Relaxed crystal structures

ICl (P21/c), relaxed in r2SCAN+D4:
{"group": "P2_1/c", "cell": {"a": 12.714, "b": 4.354, "c": 11.75, "beta": 120.83}, "sites": [["I", "4e", 0.1846, 0.3687, 0.5756], ["I", "4e", 0.2902, 0.6099, 0.4261], ["Cl", "4e", 0.0917, 0.1504, 0.7083], ["Cl", "4e", 0.4623, 0.8307, 0.6185]]}

ICl3 (P-1), relaxed in r2SCAN+D4:
{"group": "P-1", "cell": {"a": 5.74, "b": 10.884, "c": 5.477, "alpha": 131.1, "beta": 81.38, "gamma": 108.19}, "sites": [["I", "2i", -0.0013, 0.1856, 0.0037], ["Cl", "2i", 0.2895, 0.1379, 0.267], ["Cl", "2i", 0.2715, 0.46, 0.2457], ["Cl", "2i", 0.726, 0.2046, 0.7478]]}

I3Cl (P-1), relaxed in r2SCAN+D4:
{"group": "P-1", "cell": {"a": 8.282, "b": 11.111, "c": 4.348, "alpha": 120.91, "beta": 95.62, "gamma": 104.45}, "sites": [["I", "2i", -0.0321, 0.2006, -0.069], ["Cl", "2i", 0.3129, 0.1443, 0.3137], ["I", "2i", 0.2022, 0.4783, 0.1684], ["I", "2i", 0.6119, 0.1925, 0.6092]]}

I3Cl (P-1), relaxed in r2SCAN+D4:
{"group": "P-1", "cell": {"a": 4.492, "b": 6.831, "c": 12.734, "alpha": 86.33, "beta": 54.67, "gamma": 84.8}, "sites": [["I", "2i", 0.0288, 0.0755, 0.1818], ["Cl", "2i", 0.0634, 0.2614, 0.0065], ["I", "2i", 0.0101, 0.4542, 0.2971], ["I", "2i", -0.0061, -0.1786, 0.3957]]}

Te4I3Cl (P-1), relaxed in r2SCAN+D4:
{"group": "P-1", "cell": {"a": 10.015, "b": 8.062, "c": 8.206, "alpha": 104.1, "beta": 89.6, "gamma": 101.52}, "sites": [["Te", "2i", 0.1953, -0.164, -0.04], ["Te", "2i", 0.1928, -0.1634, -0.523], ["Te", "2i", 0.1818, 0.1002, -0.2218], ["Te", "2i", 0.2728, -0.3803, -0.3367], ["I", "2i", 0.4515, 0.2659, -0.1878], ["I", "2i", 0.5492, -0.2536, -0.311], ["I", "2i", 0.1913, -0.4649, 0.139], ["Cl", "2i", 0.1278, 0.0686, 0.2679]]}

I7Cl (P1), relaxed in r2SCAN+D4:
{"group": "P1", "cell": {"a": 8.933, "b": 11.605, "c": 4.42, "alpha": 121.47, "beta": 92.26, "gamma": 109.35}, "sites": [["I", "1a", -0.03, 0.203, -0.067], ["I", "1a", 0.1663, 0.4925, 0.1334], ["I", "1a", 0.5667, 0.18, 0.4322], ["I", "1a", 0.2666, 0.1741, 0.1732], ["I", "1a", 0.0109, -0.2065, 0.05], ["I", "1a", -0.2225, -0.5004, -0.2568], ["I", "1a", -0.6561, -0.1981, -0.6879], ["Cl", "1a", -0.3785, -0.1656, -0.4646]]}

I6BrCl (P1), relaxed in r2SCAN+D4:
{"group": "P1", "cell": {"a": 8.479, "b": 11.163, "c": 4.355, "alpha": 120.62, "beta": 95.79, "gamma": 105.04}, "sites": [["I", "1a", -0.036, 0.2006, -0.072], ["I", "1a", 0.1952, 0.4793, 0.1613], ["I", "1a", 0.6125, 0.1897, 0.5985], ["Br", "1a", 0.3038, 0.1424, 0.2872], ["I", "1a", 0.033, -0.2007, 0.0597], ["I", "1a", -0.2001, -0.4765, -0.1775], ["I", "1a", -0.6147, -0.1975, -0.6246], ["Cl", "1a", -0.323, -0.1524, -0.3379]]}

I6BrCl (P1), relaxed in HSE06+D3:
{"group": "P1", "cell": {"a": 8.314, "b": 11.02, "c": 4.22, "alpha": 121.29, "beta": 95.21, "gamma": 104.79}, "sites": [["I", "1a", -0.034, 0.203, -0.07], ["I", "1a", 0.1987, 0.4769, 0.1615], ["I", "1a", 0.6098, 0.1947, 0.5908], ["Br", "1a", 0.3052, 0.1493, 0.2746], ["I", "1a", 0.0402, -0.196, 0.054], ["I", "1a", -0.1953, -0.4684, -0.1831], ["I", "1a", -0.6043, -0.193, -0.6243], ["Cl", "1a", -0.3146, -0.1479, -0.3318]]}

I5Br2Cl (P1), relaxed in r2SCAN+D4:
{"group": "P1", "cell": {"a": 8.398, "b": 11.527, "c": 4.347, "alpha": 122.04, "beta": 95.45, "gamma": 106.54}, "sites": [["I", "1a", -0.036, 0.2, -0.072], ["I", "1a", 0.1847, 0.4851, 0.1356], ["I", "1a", 0.6221, 0.1683, 0.6153], ["Br", "1a", 0.2854, 0.1049, 0.2905], ["I", "1a", 0.0396, -0.1975, 0.0336], ["Br", "1a", -0.1944, -0.4503, -0.2237], ["I", "1a", -0.6131, -0.2085, -0.6488], ["Cl", "1a", -0.3254, -0.1735, -0.3626]]}

I6BrCl (P-1), relaxed in r2SCAN+D4:
{"group": "P-1", "cell": {"a": 8.465, "b": 11.163, "c": 8.713, "alpha": 120.61, "beta": 96.05, "gamma": 104.93}, "sites": [["I", "2i", -0.0291, 0.2011, 0.2206], ["I", "2i", 0.203, 0.4774, 0.3373], ["I", "2i", -0.3834, 0.1939, 0.0547], ["Br", "2i", -0.693, 0.1456, -0.1022], ["I", "2i", 0.0391, 0.7993, 0.2869], ["I", "2i", -0.1937, 0.5208, 0.1664], ["I", "2i", 0.391, 0.8067, 0.445], ["Cl", "2i", 0.6846, 0.8526, 0.5889]]}

I6BrCl (P1), relaxed in r2SCAN+D4:
{"group": "P1", "cell": {"a": 8.181, "b": 13.224, "c": 4.495, "alpha": 77.8, "beta": 73.93, "gamma": 127.63}, "sites": [["I", "1a", -0.039, -0.292, 0], ["I", "1a", 0.1516, -0.0297, -0.0129], ["I", "1a", -0.5293, -0.4203, 0.0495], ["Br", "1a", -0.9424, -0.5546, 0.0938], ["I", "1a", -0.2246, 0.1125, 0.066], ["I", "1a", -0.4192, -0.1505, 0.0766], ["I", "1a", 0.2571, 0.2388, 0.0151], ["Cl", "1a", 0.6477, 0.3675, -0.0241]]}
